Relaxed point defects in CaSrSeTe (P63mc)

Each is one defect in a periodic cell, named by the atoms that it adds and removes. Nearby atoms may have rearranged, and its site needn't be the most stable one. Unless it was free, the lattice is the bulk crystal's, which may come from another functional.

Sr in place of one Se atom (Ca14Se13Sr15Te14, charge +2), loosely relaxed in r2SCAN+rVV10:
56
Lattice="-8.8364 -7.6526 0 -11.0456 3.8263 0 0 0 -14.8058" pbc="T T T"
Ca -6.625 -1.277 -14.782
Sr -8.832 -7.636 -14.661
Ca -13.183 -5.061 -14.739
Ca -15.469 -1.355 -14.739
Ca -11.122 -1.227 -14.733
Se -15.425 -3.857 -13.125
Se -11.049 -3.764 -13.119
Se -6.6 -3.793 -13.144
Se -13.317 -0.025 -13.116
Se -8.815 -0.045 -13.14
Se -4.461 0.003 -13.136
Sr -11.055 -6.361 -11.301
Sr -8.824 -2.552 -11.272
Sr -17.66 -2.546 -11.302
Sr -13.261 -2.547 -11.285
Sr -4.429 -2.534 -11.271
Sr -11.053 1.272 -11.307
Sr -6.638 1.266 -11.271
Te -8.829 -5.109 -9.252
Te -2.208 -1.261 -9.257
Te -8.85 2.55 -9.253
Te -13.25 -5.1 -9.241
Te -15.473 -1.276 -9.239
Te -11.052 -1.263 -9.247
Te -6.63 -1.271 -9.219
Ca -11.021 -6.374 -7.365
Ca -17.686 -2.572 -7.365
Ca -8.842 -2.555 -7.373
Ca -13.256 -2.544 -7.37
Ca -4.41 -2.544 -7.369
Ca -11.063 1.301 -7.367
Ca -6.636 1.287 -7.37
Se -6.632 -3.863 -5.763
Se -8.876 0.025 -5.762
Se -4.381 0.02 -5.76
Se -8.836 -7.65 -5.685
Se -15.462 -3.857 -5.74
Se -11.014 -3.801 -5.742
Se -13.288 0.022 -5.74
Sr -6.632 -1.271 -4.125
Sr -13.182 -5.063 -4.02
Sr -8.819 -5.069 -3.968
Sr -15.471 -1.347 -4.02
Sr -2.241 -1.267 -3.964
Sr -11.116 -1.224 -4.019
Sr -8.819 2.524 -3.967
Te -4.611 -2.691 -2.002
Te -8.878 -2.298 -1.997
Te -6.395 1.183 -1.998
Te -13.259 -2.546 -1.862
Te -10.992 -6.367 -1.762
Te -17.688 -2.589 -1.77
Te -11.068 1.324 -1.757
Ca -8.843 -4.432 -0.034
Ca -2.778 -1.606 -0.021
Ca -8.27 2.209 -0.033

Sr in place of one Se atom (Ca14Se13Sr15Te14, charge +4), loosely relaxed in r2SCAN+rVV10:
56
Lattice="-8.8364 -7.6526 0 -11.0456 3.8263 0 0 0 -14.8058" pbc="T T T"
Ca -13.182 -5.056 -14.751
Ca -15.458 -1.359 -14.751
Ca -6.626 -1.275 -14.795
Sr -8.835 -7.64 -14.696
Ca -11.122 -1.244 -14.745
Se -6.637 -3.853 -13.162
Se -8.847 0.02 -13.155
Se -4.39 -0.001 -13.158
Se -15.486 -3.862 -13.13
Se -11.004 -3.831 -13.131
Se -13.275 0.033 -13.124
Sr -13.254 -2.552 -11.295
Sr -8.803 -2.562 -11.287
Sr -4.425 -2.519 -11.283
Sr -6.652 1.253 -11.283
Sr -11.244 -6.259 -11.182
Sr -17.471 -2.441 -11.182
Sr -11.049 1.05 -11.184
Te -8.829 -5.162 -9.328
Te -2.166 -1.238 -9.324
Te -8.891 2.571 -9.323
Te -13.326 -5.067 -9.2
Te -11.036 -1.355 -9.204
Te -6.627 -1.276 -9.242
Te -15.397 -1.231 -9.201
Ca -17.68 -2.579 -7.352
Ca -8.809 -2.588 -7.381
Ca -4.4 -2.508 -7.379
Ca -11.066 1.298 -7.353
Ca -6.674 1.271 -7.38
Ca -11.019 -6.37 -7.35
Ca -13.253 -2.548 -7.324
Se -6.622 -3.879 -5.786
Se -8.889 0.021 -5.785
Se -4.377 0.031 -5.783
Se -15.478 -3.875 -5.746
Se -10.994 -3.813 -5.748
Se -13.291 0.039 -5.746
Se 0.001 -0.001 -5.684
Sr -6.631 -1.276 -4.177
Sr -13.176 -5.054 -4.048
Sr -8.806 -5.059 -3.996
Sr -15.463 -1.361 -4.045
Sr -2.26 -1.266 -3.993
Sr -11.127 -1.233 -4.049
Sr -8.814 2.505 -3.993
Te -4.674 -2.728 -2.032
Te -8.878 -2.228 -2.026
Te -6.332 1.144 -2.03
Te -13.259 -2.549 -1.861
Te -10.958 -6.379 -1.718
Te -17.712 -2.614 -1.722
Te -11.076 1.346 -1.707
Ca -8.831 -4.381 -0.141
Ca -2.829 -1.64 -0.131
Ca -8.215 2.188 -0.135

Sr in place of one Se atom (Ca14Se13Sr15Te14, charge +3, atomic moments summing to 0.2 μB), loosely relaxed in r2SCAN+rVV10:
56
Lattice="-8.8364 -7.6526 0 -11.0456 3.8263 0 0 0 -14.8058" pbc="T T T"
Ca -6.626 -1.275 -14.791
Sr -8.835 -7.641 -14.739
Ca -13.188 -5.058 -14.743
Ca -15.455 -1.355 -14.743
Ca -11.12 -1.245 -14.737
Se -6.619 -3.822 -13.154
Se -15.453 -3.859 -13.125
Se -11.024 -3.802 -13.126
Se -13.294 0.001 -13.119
Se -8.827 -0.012 -13.149
Se -4.424 -0.004 -13.149
Sr -11.108 -6.337 -11.261
Sr -13.255 -2.553 -11.29
Sr -17.606 -2.517 -11.262
Sr -8.814 -2.549 -11.278
Sr -4.433 -2.535 -11.272
Sr -11.048 1.206 -11.267
Sr -6.633 1.255 -11.274
Te -8.829 -5.125 -9.281
Te -2.193 -1.259 -9.281
Te -8.859 2.555 -9.28
Te -13.268 -5.093 -9.232
Te -15.45 -1.27 -9.233
Te -11.046 -1.29 -9.24
Te -6.63 -1.275 -9.225
Ca -11.019 -6.377 -7.363
Ca -17.684 -2.575 -7.363
Ca -8.832 -2.568 -7.381
Ca -13.253 -2.548 -7.361
Ca -4.406 -2.535 -7.379
Ca -11.061 1.298 -7.365
Ca -6.647 1.28 -7.378
Se -6.627 -3.871 -5.776
Se -11.007 -3.811 -5.75
Se -8.88 0.021 -5.774
Se -4.379 0.023 -5.773
Se -15.469 -3.864 -5.749
Se -13.286 0.026 -5.75
Se -11.045 3.825 -5.686
Sr -6.631 -1.275 -4.153
Sr -13.185 -5.057 -4.04
Sr -8.811 -5.064 -3.991
Sr -15.461 -1.353 -4.038
Sr -2.251 -1.272 -3.986
Sr -11.121 -1.236 -4.039
Sr -8.814 2.513 -3.989
Te -4.639 -2.706 -2.02
Te -8.878 -2.272 -2.014
Te -6.37 1.166 -2.017
Te -13.258 -2.549 -1.864
Te -10.989 -6.366 -1.748
Te -17.686 -2.596 -1.749
Te -11.07 1.319 -1.737
Ca -8.833 -4.406 -0.083
Ca -2.806 -1.63 -0.073
Ca -8.235 2.2 -0.078

Sr in place of one Se atom (Ca14Se13Sr15Te14, charge +1, atomic moments summing to 0.3 μB), relaxed in r2SCAN+rVV10:
56
Lattice="-8.8364 -7.6526 0 -11.0456 3.8263 0 0 0 -14.8058" pbc="T T T"
Ca -2.781 -1.611 -14.751
Ca -6.626 -1.257 -14.787
Ca -8.288 2.228 -14.778
Ca -13.192 -5.053 -14.737
Ca -8.795 -4.448 -14.75
Ca -15.471 -1.351 -14.733
Ca -11.118 -1.239 -14.733
Sr -0.037 -0.001 -14.628
Se -15.384 -3.849 -13.118
Se -11.074 -3.735 -13.124
Se -6.518 -3.706 -13.145
Se -13.333 -0.103 -13.117
Se -8.814 -0.084 -13.139
Se -4.528 0.043 -13.146
Sr -11.014 -6.391 -11.406
Sr -17.668 -2.521 -11.382
Sr -11.074 1.267 -11.374
Sr -13.255 -2.56 -11.274
Sr -8.818 -2.571 -11.283
Sr -4.389 -2.51 -11.278
Sr -6.649 1.275 -11.274
Te -13.229 -5.121 -9.257
Te -8.833 -5.122 -9.259
Te -15.48 -1.272 -9.253
Te -11.04 -1.258 -9.254
Te -8.866 2.565 -9.268
Te -6.627 -1.271 -9.216
Te -2.192 -1.25 -9.246
Ca -11.024 -6.371 -7.379
Ca -17.683 -2.568 -7.387
Ca -8.847 -2.557 -7.387
Ca -4.407 -2.552 -7.383
Ca -13.255 -2.546 -7.4
Ca -11.058 1.297 -7.383
Ca -6.633 1.297 -7.39
Se -6.64 -3.86 -5.761
Se -8.866 0.028 -5.761
Se -4.388 0.013 -5.76
Se -8.838 -7.649 -5.688
Se -15.462 -3.851 -5.743
Se -11.02 -3.802 -5.743
Se -13.285 0.011 -5.741
Sr -6.634 -1.273 -4.099
Sr -13.186 -5.074 -4.009
Sr -15.486 -1.342 -3.999
Sr -11.103 -1.226 -4.003
Sr -8.825 -5.074 -3.939
Sr -2.241 -1.273 -3.941
Sr -8.825 2.533 -3.945
Te -4.599 -2.674 -1.991
Te -8.872 -2.331 -1.986
Te -6.428 1.199 -1.994
Te -13.264 -2.548 -1.879
Te -11.011 -6.364 -1.76
Te -11.072 1.308 -1.757
Te -17.694 -2.588 -1.744

Sr in place of one Te atom (Ca14Se14Sr15Te13, charge +2), loosely relaxed in r2SCAN+rVV10:
56
Lattice="-8.8364 -7.6526 0 -11.0456 3.8263 0 0 0 -14.8058" pbc="T T T"
Se -15.396 -3.852 -13.231
Se -11.061 -3.791 -13.229
Se -6.599 -3.789 -13.221
Se -13.256 0.028 -13.16
Se -4.486 -0.019 -13.243
Se -8.835 -7.631 -13.123
Se -8.857 -0.009 -13.15
Sr -11.227 -6.332 -11.621
Sr -17.488 -2.507 -11.619
Sr -8.833 -2.634 -11.392
Sr -13.219 -2.527 -11.415
Sr -4.432 -2.52 -11.416
Sr -11.049 1.28 -11.402
Sr -6.655 1.263 -11.415
Te -13.26 -5.09 -9.311
Te -11.021 -1.26 -9.308
Te -6.642 -1.276 -9.296
Te -15.462 -1.237 -9.318
Te -2.221 -1.12 -9.284
Te -8.836 2.703 -9.283
Sr -8.839 -6.394 -8.935
Ca -4.449 -2.552 -7.385
Ca -13.179 -2.528 -7.407
Ca -8.834 -2.475 -7.376
Ca -11.064 1.248 -7.388
Ca -6.67 1.244 -7.379
Ca -11.54 -6.383 -7.137
Ca -17.173 -2.559 -7.143
Se -8.835 -7.548 -5.948
Se -11.03 -3.841 -5.796
Se -6.624 -3.845 -5.8
Se -13.263 0.019 -5.803
Se -8.865 0.018 -5.78
Se -15.292 -3.897 -5.672
Se -4.571 -0.077 -5.655
Sr -8.825 -5.101 -3.984
Sr -11.065 -1.273 -3.969
Sr -2.205 -1.291 -3.967
Sr -8.836 2.554 -3.959
Sr -13.214 -5.123 -3.851
Sr -6.708 -1.316 -3.909
Sr -15.418 -1.245 -3.916
Te -10.994 -6.407 -1.882
Te -8.887 -2.572 -1.886
Te -17.662 -2.544 -1.897
Te -13.238 -2.536 -1.881
Te -4.424 -2.532 -1.896
Te -11.045 1.285 -1.909
Te -6.65 1.271 -1.891
Ca -13.252 -5.103 -0.049
Ca -8.822 -5.099 0
Ca -6.674 -1.276 -0.024
Ca -2.205 -1.298 -0.014
Ca -15.429 -1.243 -0.03
Ca -11.05 -1.246 -0.002
Ca -8.845 2.536 -0.013

Sr in place of one Te atom (Ca14Se14Sr15Te13, charge +4), relaxed in r2SCAN+rVV10:
56
Lattice="-8.8364 -7.6526 0 -11.0456 3.8263 0 0 0 -14.8058" pbc="T T T"
Ca -8.832 -5.084 -14.781
Se -15.31 -3.883 -13.266
Se -4.543 -0.065 -13.292
Se -11.028 -3.802 -13.161
Se -6.644 -3.817 -13.168
Se -13.27 0.031 -13.156
Se -8.863 0.078 -13.205
Se -8.832 -7.475 -12.792
Sr -11.413 -6.387 -11.671
Sr -17.293 -2.568 -11.661
Sr -8.83 -2.399 -11.541
Sr -13.203 -2.515 -11.413
Sr -4.469 -2.549 -11.433
Sr -11.069 1.233 -11.416
Sr -6.63 1.25 -11.437
Te -13.174 -5.084 -9.298
Te -15.527 -1.254 -9.297
Te -10.984 -1.335 -9.299
Te -6.69 -1.321 -9.291
Te -2.281 -1.18 -9.296
Te -8.774 2.637 -9.292
Sr -8.837 -6.77 -9.195
Ca -13.192 -2.525 -7.373
Ca -11.075 1.186 -7.372
Ca -4.481 -2.561 -7.347
Ca -6.627 1.24 -7.338
Ca -8.831 -2.332 -7.235
Ca -11.513 -6.387 -7.091
Ca -17.194 -2.574 -7.1
Se -8.838 -7.451 -6.157
Se -11.004 -3.825 -5.821
Se -6.662 -3.845 -5.818
Se -13.267 0.027 -5.803
Se -15.285 -3.899 -5.669
Se -8.869 0.098 -5.736
Se -4.564 -0.082 -5.647
Sr -8.833 -5.091 -3.968
Sr -2.216 -1.293 -3.955
Sr -6.713 -1.305 -3.891
Sr -15.423 -1.245 -3.913
Sr -11.075 -1.245 -3.943
Sr -8.817 2.597 -3.931
Sr -13.196 -5.114 -3.848
Te -10.976 -6.422 -1.864
Te -8.906 -2.567 -1.879
Te -17.673 -2.521 -1.869
Te -13.236 -2.53 -1.885
Te -4.431 -2.53 -1.898
Te -11.038 1.334 -1.878
Te -6.639 1.282 -1.899
Ca -13.219 -5.107 -0.094
Ca -6.696 -1.288 -0.069
Ca -15.417 -1.237 -0.052
Ca -2.243 -1.312 -0.018
Ca -11.072 -1.234 -0.02
Ca -8.795 2.571 -0.032

Sr in place of one Te atom (Ca14Se14Sr15Te13, charge +3, atomic moments summing to 0.2 μB), loosely relaxed in r2SCAN+rVV10:
56
Lattice="-8.8364 -7.6526 0 -11.0456 3.8263 0 0 0 -14.8058" pbc="T T T"
Se -4.495 -0.026 -13.263
Se -15.373 -3.854 -13.239
Se -11.049 -3.791 -13.209
Se -6.619 -3.801 -13.212
Se -13.264 0.031 -13.163
Se -8.855 0.007 -13.164
Se -8.834 -7.572 -12.983
Sr -11.296 -6.334 -11.634
Sr -17.418 -2.515 -11.626
Sr -8.831 -2.569 -11.434
Sr -13.217 -2.52 -11.419
Sr -4.455 -2.53 -11.437
Sr -11.053 1.241 -11.417
Sr -6.637 1.251 -11.435
Te -13.232 -5.084 -9.307
Te -11.009 -1.3 -9.303
Te -6.658 -1.293 -9.292
Te -15.487 -1.238 -9.311
Te -2.269 -1.167 -9.297
Te -8.784 2.656 -9.292
Sr -8.838 -6.714 -9.071
Ca -4.467 -2.551 -7.363
Ca -13.195 -2.522 -7.391
Ca -11.065 1.192 -7.378
Ca -6.641 1.239 -7.355
Ca -8.831 -2.433 -7.328
Ca -11.521 -6.354 -7.117
Ca -17.189 -2.538 -7.124
Se -8.837 -7.487 -6.061
Se -11.02 -3.823 -5.799
Se -6.641 -3.836 -5.797
Se -13.264 0.029 -5.797
Se -8.863 0.045 -5.765
Se -15.3 -3.887 -5.673
Se -4.557 -0.066 -5.652
Sr -8.83 -5.087 -3.966
Sr -11.065 -1.254 -3.953
Sr -2.213 -1.285 -3.957
Sr -13.214 -5.11 -3.85
Sr -6.705 -1.301 -3.899
Sr -15.421 -1.238 -3.908
Sr -8.826 2.571 -3.949
Te -10.993 -6.404 -1.874
Te -8.891 -2.562 -1.882
Te -17.668 -2.539 -1.887
Te -13.234 -2.526 -1.882
Te -4.423 -2.519 -1.891
Te -11.043 1.315 -1.894
Te -6.65 1.284 -1.89
Ca -13.246 -5.093 -0.067
Ca -8.828 -5.09 0.001
Ca -6.68 -1.275 -0.039
Ca -2.212 -1.293 -0.009
Ca -15.425 -1.236 -0.046
Ca -11.055 -1.24 -0.008
Ca -8.829 2.551 -0.008

Ca in place of one Se atom (Ca15Se13Sr14Te14, charge +2), loosely relaxed in r2SCAN+rVV10:
56
Lattice="-8.8364 -7.6526 0 -11.0456 3.8263 0 0 0 -14.8058" pbc="T T T"
Ca -8.836 -4.494 -14.77
Ca -2.736 -1.575 -14.766
Ca -6.631 -1.274 -14.773
Ca -8.314 2.243 -14.77
Ca -13.201 -5.055 -14.722
Ca -15.454 -1.341 -14.728
Ca -11.115 -1.244 -14.721
Se -15.411 -3.849 -13.109
Se -11.054 -3.757 -13.108
Se -6.59 -3.78 -13.132
Se -8.813 -0.05 -13.129
Se -13.316 -0.032 -13.105
Se -4.475 0.004 -13.127
Sr -11.037 -6.373 -11.359
Sr -17.683 -2.556 -11.36
Sr -11.048 1.297 -11.362
Sr -13.258 -2.548 -11.277
Sr -8.825 -2.537 -11.268
Sr -4.438 -2.539 -11.262
Sr -6.626 1.263 -11.266
Te -8.831 -5.114 -9.273
Te -2.197 -1.259 -9.275
Te -11.051 -1.244 -9.252
Te -8.856 2.558 -9.273
Te -13.233 -5.109 -9.246
Te -15.486 -1.287 -9.246
Te -6.632 -1.273 -9.208
Ca -11.021 -6.378 -7.373
Ca -17.691 -2.569 -7.372
Ca -8.847 -2.555 -7.368
Ca -13.256 -2.546 -7.374
Ca -4.408 -2.546 -7.368
Ca -11.056 1.304 -7.372
Ca -6.634 1.291 -7.37
Se -6.634 -3.861 -5.756
Se -8.87 0.025 -5.752
Se -4.385 0.019 -5.75
Se -8.838 -7.649 -5.68
Se -15.466 -3.851 -5.738
Se -11.02 -3.809 -5.74
Se -13.28 0.018 -5.74
Sr -6.632 -1.276 -4.096
Sr -13.199 -5.063 -4.015
Sr -8.823 -5.064 -3.966
Sr -15.466 -1.331 -4.012
Sr -2.243 -1.277 -3.962
Sr -11.104 -1.241 -4.013
Sr -8.816 2.528 -3.965
Te -4.579 -2.665 -1.965
Te -8.875 -2.348 -1.961
Te -6.431 1.202 -1.968
Te -13.258 -2.549 -1.858
Te -11.01 -6.367 -1.756
Te -17.687 -2.58 -1.754
Te -11.06 1.309 -1.754
Ca -8.838 -7.648 -0.164

Ca in place of one Se atom (Ca15Se13Sr14Te14, charge +4), loosely relaxed in r2SCAN+rVV10:
56
Lattice="-8.8364 -7.6526 0 -11.0456 3.8263 0 0 0 -14.8058" pbc="T T T"
Ca -6.63 -1.269 -14.777
Ca -13.228 -5.036 -14.715
Ca -15.427 -1.329 -14.717
Ca -11.117 -1.275 -14.716
Se -15.473 -3.844 -13.098
Se -11.026 -3.819 -13.105
Se -6.62 -3.829 -13.137
Se -13.272 0.019 -13.096
Se -8.848 -0.002 -13.13
Se -4.418 0.014 -13.131
Sr -8.805 -2.554 -11.259
Sr -13.257 -2.548 -11.259
Sr -4.432 -2.516 -11.258
Sr -6.651 1.253 -11.258
Sr -11.22 -6.276 -11.191
Sr -17.502 -2.445 -11.193
Sr -11.047 1.08 -11.191
Te -8.834 -5.155 -9.306
Te -2.166 -1.243 -9.303
Te -8.888 2.578 -9.304
Te -13.316 -5.077 -9.188
Te -11.037 -1.33 -9.193
Te -6.629 -1.272 -9.211
Te -15.418 -1.234 -9.191
Ca -8.815 -2.583 -7.363
Ca -4.401 -2.508 -7.362
Ca -6.673 1.276 -7.358
Ca -11.024 -6.377 -7.337
Ca -17.688 -2.566 -7.338
Ca -13.256 -2.544 -7.326
Ca -11.057 1.302 -7.336
Se -6.619 -3.861 -5.763
Se -8.882 0.013 -5.761
Se -4.39 0.031 -5.759
Se -8.838 -7.648 -5.656
Se -15.483 -3.851 -5.741
Se -11.01 -3.821 -5.738
Se -13.276 0.035 -5.74
Sr -6.635 -1.27 -4.129
Sr -13.22 -5.045 -4.044
Sr -8.806 -5.039 -3.997
Sr -15.443 -1.33 -4.039
Sr -11.114 -1.257 -4.038
Sr -2.273 -1.278 -3.995
Sr -8.797 2.501 -3.997
Te -4.639 -2.7 -2
Te -8.878 -2.281 -1.992
Te -6.374 1.171 -1.996
Te -13.261 -2.547 -1.849
Te -11.042 -6.333 -1.74
Te -17.642 -2.573 -1.738
Te -11.071 1.275 -1.731
Ca -8.832 -7.649 -0.496
Ca -8.828 -4.413 -0.052
Ca -2.812 -1.617 -0.044
Ca -8.232 2.198 -0.049

Ca in place of one Se atom (Ca15Se13Sr14Te14, charge +3, atomic moments summing to 0.2 μB), relaxed in r2SCAN+rVV10:
56
Lattice="-8.8364 -7.6526 0 -11.0456 3.8263 0 0 0 -14.8058" pbc="T T T"
Ca -8.83 -4.465 -14.799
Ca -2.765 -1.586 -14.795
Ca -6.63 -1.272 -14.775
Ca -8.287 2.228 -14.798
Ca -13.218 -5.045 -14.719
Ca -15.437 -1.329 -14.72
Ca -11.115 -1.266 -14.716
Se -15.439 -3.845 -13.1
Se -11.042 -3.788 -13.101
Se -6.604 -3.8 -13.128
Se -13.294 -0.008 -13.097
Se -8.827 -0.028 -13.125
Se -4.452 0.01 -13.124
Sr -11.113 -6.334 -11.283
Sr -17.609 -2.51 -11.285
Sr -13.256 -2.547 -11.264
Sr -8.816 -2.54 -11.258
Sr -4.437 -2.532 -11.256
Sr -11.047 1.21 -11.288
Sr -6.633 1.258 -11.256
Te -8.832 -5.129 -9.284
Te -2.187 -1.255 -9.284
Te -8.866 2.564 -9.283
Te -13.261 -5.097 -9.222
Te -15.464 -1.268 -9.224
Te -11.044 -1.271 -9.228
Te -6.628 -1.273 -9.208
Ca -11.023 -6.379 -7.357
Ca -17.69 -2.567 -7.357
Ca -8.833 -2.565 -7.367
Ca -13.255 -2.544 -7.355
Ca -4.407 -2.533 -7.365
Ca -11.055 1.303 -7.356
Ca -6.648 1.283 -7.365
Se -6.628 -3.861 -5.758
Se -8.875 0.02 -5.756
Se -4.389 0.023 -5.755
Se -8.838 -7.649 -5.671
Se -15.475 -3.849 -5.742
Se -11.016 -3.817 -5.743
Se -13.275 0.027 -5.742
Sr -6.634 -1.273 -4.106
Sr -13.213 -5.054 -4.029
Sr -8.818 -5.053 -3.984
Sr -15.45 -1.327 -4.027
Sr -11.108 -1.257 -4.028
Sr -2.258 -1.277 -3.983
Sr -8.806 2.516 -3.984
Te -4.595 -2.675 -1.978
Te -8.877 -2.327 -1.971
Te -6.418 1.193 -1.976
Te -13.262 -2.546 -1.854
Te -11.031 -6.35 -1.752
Te -17.657 -2.571 -1.75
Te -11.067 1.279 -1.752
Ca -8.837 -7.65 -0.368

Ca in place of one Se atom (Ca15Se13Sr14Te14, charge +1, atomic moments summing to 0.3 μB), relaxed in r2SCAN+rVV10:
56
Lattice="-8.8364 -7.6526 0 -11.0456 3.8263 0 0 0 -14.8058" pbc="T T T"
Ca -6.623 -1.258 -14.784
Ca -13.203 -5.057 -14.726
Ca -8.8 -4.481 -14.716
Ca -2.735 -1.599 -14.718
Ca -15.475 -1.343 -14.727
Ca -11.112 -1.24 -14.725
Ca -8.329 2.249 -14.74
Se -15.385 -3.853 -13.109
Se -11.074 -3.73 -13.112
Se -6.536 -3.704 -13.13
Se -13.343 -0.11 -13.104
Se -8.804 -0.081 -13.13
Se -4.516 0.027 -13.133
Sr -10.987 -6.406 -11.458
Sr -17.691 -2.533 -11.428
Sr -11.074 1.295 -11.431
Sr -13.259 -2.562 -11.264
Sr -8.825 -2.548 -11.266
Sr -4.409 -2.526 -11.264
Sr -6.629 1.266 -11.263
Te -13.214 -5.128 -9.262
Te -8.837 -5.127 -9.28
Te -15.493 -1.282 -9.255
Te -2.185 -1.25 -9.272
Te -11.045 -1.241 -9.259
Te -8.868 2.568 -9.291
Te -6.628 -1.273 -9.2
Ca -11.025 -6.376 -7.388
Ca -17.688 -2.566 -7.396
Ca -8.855 -2.558 -7.385
Ca -4.402 -2.555 -7.383
Ca -13.255 -2.546 -7.404
Ca -11.051 1.299 -7.394
Ca -6.631 1.302 -7.39
Se -6.641 -3.856 -5.758
Se -8.862 0.026 -5.757
Se -4.389 0.01 -5.755
Se -8.84 -7.649 -5.693
Se -15.461 -3.845 -5.743
Se -11.027 -3.807 -5.741
Se -13.278 0.012 -5.741
Sr -6.633 -1.273 -4.079
Sr -13.195 -5.08 -3.998
Sr -15.484 -1.332 -3.994
Sr -11.095 -1.229 -3.994
Sr -8.829 -5.073 -3.936
Sr -2.239 -1.275 -3.936
Sr -8.822 2.535 -3.945
Te -4.579 -2.663 -1.971
Te -8.869 -2.351 -1.968
Te -6.452 1.21 -1.97
Te -13.264 -2.548 -1.868
Te -11.006 -6.374 -1.734
Te -17.703 -2.589 -1.738
Te -11.062 1.324 -1.739
Ca -8.857 -7.642 -0.003

Ca in place of one Te atom (Ca15Se14Sr14Te13, charge +2), relaxed in r2SCAN+rVV10:
56
Lattice="-8.8364 -7.6526 0 -11.0456 3.8263 0 0 0 -14.8058" pbc="T T T"
Se -6.58 -3.855 -13.215
Se -15.464 -3.815 -13.154
Se -13.209 -0.023 -13.17
Se -8.801 0.023 -13.227
Se -4.43 -0.045 -13.217
Se -11.013 3.782 -13.22
Se -11.001 -3.857 -13.077
Sr -11.052 -6.566 -11.559
Sr -8.669 -2.462 -11.553
Sr -4.39 -2.599 -11.429
Sr -17.749 -2.522 -11.381
Sr -13.27 -2.545 -11.422
Sr -10.986 1.262 -11.428
Sr -6.62 1.283 -11.431
Te -13.173 -5.184 -9.29
Te -15.497 -1.3 -9.31
Te -10.951 -1.321 -9.286
Te -6.547 -1.265 -9.318
Te -2.161 -1.341 -9.319
Te -8.809 2.567 -9.294
Ca -10.339 -4.239 -8.953
Ca -17.694 -2.551 -7.398
Ca -4.394 -2.623 -7.395
Ca -13.329 -2.504 -7.376
Ca -10.994 1.278 -7.375
Ca -6.63 1.298 -7.37
Ca -11.169 -6.804 -7.193
Ca -8.521 -2.246 -7.203
Se -10.931 -3.897 -6.017
Se -15.448 -3.824 -5.791
Se -6.588 -3.842 -5.765
Se -13.214 -0.016 -5.788
Se -11.029 3.785 -5.759
Se -4.488 -0.094 -5.705
Se -8.794 0.086 -5.689
Sr -13.229 -5.119 -3.983
Sr -8.811 -5.126 -3.983
Sr -15.43 -1.29 -3.958
Sr -11.028 -1.298 -3.981
Sr -6.611 -1.307 -3.875
Sr -2.182 -1.346 -3.906
Sr -8.802 2.588 -3.92
Te -11.025 -6.394 -1.902
Te -13.216 -2.584 -1.909
Te -8.849 -2.582 -1.889
Te -4.393 -2.59 -1.874
Te -17.65 -2.536 -1.888
Te -10.995 1.236 -1.892
Te -6.585 1.278 -1.886
Ca -13.232 -5.106 -0.002
Ca -8.82 -5.125 -0.008
Ca -15.422 -1.306 -0.007
Ca -11.037 -1.298 -0.005
Ca -6.6 -1.292 -0.033
Ca -2.178 -1.329 -0.035
Ca -8.796 2.559 -0.023

Ca in place of one Te atom (Ca15Se14Sr14Te13, charge +4), relaxed in r2SCAN+rVV10:
56
Lattice="-8.8364 -7.6526 0 -11.0456 3.8263 0 0 0 -14.8058" pbc="T T T"
Ca -8.835 -5.084 -14.794
Se -15.344 -3.863 -13.253
Se -4.511 -0.044 -13.276
Se -11.026 -3.797 -13.167
Se -6.648 -3.812 -13.178
Se -13.27 0.033 -13.164
Se -8.853 0.071 -13.207
Se -8.832 -7.516 -12.862
Sr -11.354 -6.369 -11.638
Sr -17.351 -2.55 -11.632
Sr -4.475 -2.544 -11.452
Sr -8.825 -2.411 -11.537
Sr -6.619 1.254 -11.453
Sr -13.216 -2.515 -11.425
Sr -11.063 1.22 -11.439
Te -13.212 -5.075 -9.31
Te -10.982 -1.342 -9.306
Te -6.685 -1.31 -9.294
Te -15.505 -1.229 -9.31
Te -2.294 -1.194 -9.306
Te -8.762 2.632 -9.302
Ca -8.84 -7.105 -9.028
Ca -13.202 -2.521 -7.382
Ca -11.075 1.132 -7.362
Ca -4.487 -2.552 -7.343
Ca -6.621 1.243 -7.334
Ca -8.823 -2.348 -7.246
Ca -11.51 -6.336 -7.12
Ca -17.195 -2.525 -7.128
Se -8.838 -7.441 -6.177
Se -11.011 -3.804 -5.811
Se -6.656 -3.827 -5.804
Se -13.271 0.027 -5.798
Se -15.302 -3.883 -5.683
Se -4.547 -0.064 -5.66
Se -8.864 0.09 -5.74
Sr -8.835 -5.07 -3.963
Sr -13.209 -5.102 -3.851
Sr -6.699 -1.29 -3.885
Sr -2.227 -1.289 -3.947
Sr -15.428 -1.24 -3.906
Sr -11.071 -1.242 -3.931
Sr -8.803 2.592 -3.928
Te -10.985 -6.406 -1.877
Te -8.896 -2.56 -1.878
Te -17.678 -2.515 -1.883
Te -13.238 -2.526 -1.876
Te -4.424 -2.524 -1.888
Te -11.037 1.339 -1.892
Te -6.64 1.293 -1.89
Ca -13.227 -5.098 -0.078
Ca -6.681 -1.275 -0.065
Ca -2.222 -1.294 -0.015
Ca -15.429 -1.238 -0.046
Ca -11.066 -1.229 -0.024
Ca -8.812 2.582 -0.026
